Relaxed structures: Fm-3m Al(100) on I4/mmm Rb2HgO2(110)

10 cells of Al(100) on 2 of Rb2HgO2(110), with [011] along [1-10]; the film is strained by +2.8% and +1.4% in the plane and −2.0% along its normal. The learned potential PET-MAD placed the film on the substrate, for up to three pairs of terminations. DFT then relaxed up to 6 Å on each side of the interface, with the rest of the substrate held and the rest of the film rigid, and the same atoms of each slab alone.

The interface (Al60Hg14O28Rb28), relaxed in r2SCAN+rVV10:
130
Lattice="5.7801 0 0 0 14.2626 0 0 0 44.8" pbc="T T F"
Rb 2.886 2.426 7.097
Rb 5.779 4.703 7.101
Rb 5.776 9.557 7.097
Rb 2.889 11.834 7.101
O 5.774 1.966 7.174
O 2.888 5.162 7.175
Hg 2.889 7.129 7.162
O 2.884 9.097 7.174
O 5.778 12.293 7.175
Hg 5.779 14.261 7.162
Hg 2.888 0 9.969
O 2.881 1.969 9.959
Rb 5.777 2.396 10.033
Rb 2.888 4.737 10.032
O 5.779 5.163 9.965
Hg 5.778 7.131 9.969
O 5.772 9.1 9.959
Rb 2.886 9.527 10.033
Rb 5.778 11.868 10.032
O 2.889 12.294 9.965
Hg 0 0 12.909
O 0 1.984 12.909
Rb 2.89 2.386 12.909
Rb 0 4.745 12.909
O 2.89 5.147 12.909
Hg 2.89 7.131 12.909
O 2.89 9.115 12.909
Rb 0 9.518 12.909
Rb 2.89 11.876 12.909
O 0 12.279 12.909
Hg 2.89 0 15.799
O 2.89 1.984 15.799
Rb 0 2.386 15.799
Rb 2.89 4.745 15.799
O 0 5.147 15.799
Hg 0 7.131 15.799
O 0 9.115 15.799
Rb 2.89 9.518 15.799
Rb 0 11.876 15.799
O 2.89 12.279 15.799
Hg 0 0 18.689
O 0 1.984 18.689
Rb 2.89 2.386 18.689
Rb 0 4.745 18.689
O 2.89 5.147 18.689
Hg 2.89 7.131 18.689
O 2.89 9.115 18.689
Rb 0 9.518 18.689
Rb 2.89 11.876 18.689
O 0 12.279 18.689
Rb 5.756 2.383 21.537
Hg 0.011 7.122 21.549
O 0.1 9.085 21.488
Rb 2.974 9.504 21.515
Rb 0.031 11.876 21.497
Hg 2.894 0.034 21.574
O 2.87 2.011 21.611
O 5.717 5.152 21.65
O 2.922 12.329 21.579
Rb 2.832 4.815 21.857
O 3.183 9.342 24.113
Rb 0.273 9.475 24.321
Rb 2.788 2.002 24.503
Rb 5.568 4.795 24.548
Rb 3.048 11.974 24.515
Hg 0.044 14.184 24.632
O 2.603 4.599 25.096
O 5.356 2.141 25.687
Hg 3.23 8.487 25.972
O 5.063 11.629 26.512
Al 2.65 4.705 26.785
Al 5.151 1.812 27.352
Al 5.13 13.117 27.494
Al 5.018 10.365 27.737
Al 1.96 7.27 27.84
Al 4.994 7.557 27.786
Al 2.2 13.35 27.826
Al 2.275 1.94 27.905
Al 2.128 10.396 27.919
Al 5.193 4.829 27.951
Al 0.712 0.475 29.663
Al 3.726 0.461 29.67
Al 0.764 3.303 29.701
Al 3.68 3.325 29.709
Al 3.651 11.877 29.743
Al 3.574 6.14 29.764
Al 0.684 8.954 29.752
Al 3.587 8.957 29.777
Al 0.693 11.877 29.757
Al 0.706 6.133 29.901
Al 2.195 1.845 31.706
Al 5.089 1.89 31.706
Al 2.156 10.446 31.728
Al 5.055 10.409 31.733
Al 2.185 13.313 31.715
Al 5.071 13.29 31.742
Al 2.181 4.686 31.751
Al 5.053 4.699 31.778
Al 5.041 7.548 31.783
Al 2.166 7.585 31.792
Al 0.729 0.44 33.713
Al 3.619 0.44 33.713
Al 0.729 3.293 33.713
Al 3.619 3.293 33.713
Al 0.729 6.145 33.713
Al 3.619 6.145 33.713
Al 0.729 8.998 33.713
Al 3.619 8.998 33.713
Al 0.729 11.851 33.713
Al 3.619 11.851 33.713
Al 2.174 1.865 35.692
Al 5.064 1.865 35.692
Al 2.174 4.718 35.692
Al 5.064 4.718 35.692
Al 2.174 7.57 35.692
Al 5.064 7.57 35.692
Al 2.174 10.423 35.692
Al 5.064 10.423 35.692
Al 2.174 13.275 35.692
Al 5.064 13.275 35.692
Al 0.728 0.437 37.689
Al 3.618 0.437 37.689
Al 0.728 3.29 37.689
Al 3.618 3.29 37.689
Al 0.728 6.142 37.689
Al 3.618 6.142 37.689
Al 0.728 8.995 37.689
Al 3.618 8.995 37.689
Al 0.728 11.847 37.689
Al 3.618 11.847 37.689

The strained slab of Fm-3m Al(100) alone (Al60), relaxed in r2SCAN+rVV10:
60
Lattice="5.7801 0 0 0 14.2626 0 0 0 23.04" pbc="T T F"
Al 2.188 1.862 6.561
Al 5.079 1.862 6.561
Al 2.188 4.714 6.561
Al 5.079 4.714 6.561
Al 2.188 7.567 6.561
Al 5.079 7.567 6.561
Al 2.188 10.419 6.561
Al 5.079 10.419 6.561
Al 2.188 13.272 6.561
Al 5.079 13.272 6.561
Al 0.744 0.436 8.542
Al 3.634 0.436 8.542
Al 0.744 3.288 8.542
Al 3.634 3.288 8.542
Al 0.744 6.141 8.542
Al 3.634 6.141 8.542
Al 0.744 8.993 8.542
Al 3.634 8.993 8.542
Al 0.744 11.846 8.542
Al 3.634 11.846 8.542
Al 2.189 1.863 10.545
Al 5.079 1.863 10.545
Al 2.189 4.715 10.545
Al 5.079 4.715 10.545
Al 2.189 7.568 10.545
Al 5.079 7.568 10.545
Al 2.189 10.421 10.545
Al 5.079 10.421 10.545
Al 2.189 13.273 10.545
Al 5.079 13.273 10.545
Al 0.744 0.438 12.513
Al 3.634 0.438 12.513
Al 0.744 3.29 12.513
Al 3.634 3.29 12.513
Al 0.744 6.143 12.513
Al 3.634 6.143 12.513
Al 0.744 8.995 12.513
Al 3.634 8.995 12.513
Al 0.744 11.848 12.513
Al 3.634 11.848 12.513
Al 2.189 1.862 14.492
Al 5.079 1.862 14.492
Al 2.189 4.715 14.492
Al 5.079 4.715 14.492
Al 2.189 7.567 14.492
Al 5.079 7.567 14.492
Al 2.189 10.42 14.492
Al 5.079 10.42 14.492
Al 2.189 13.272 14.492
Al 5.079 13.272 14.492
Al 0.743 0.434 16.489
Al 3.633 0.434 16.489
Al 0.743 3.287 16.489
Al 3.633 3.287 16.489
Al 0.743 6.139 16.489
Al 3.633 6.139 16.489
Al 0.743 8.992 16.489
Al 3.633 8.992 16.489
Al 0.743 11.844 16.489
Al 3.633 11.844 16.489
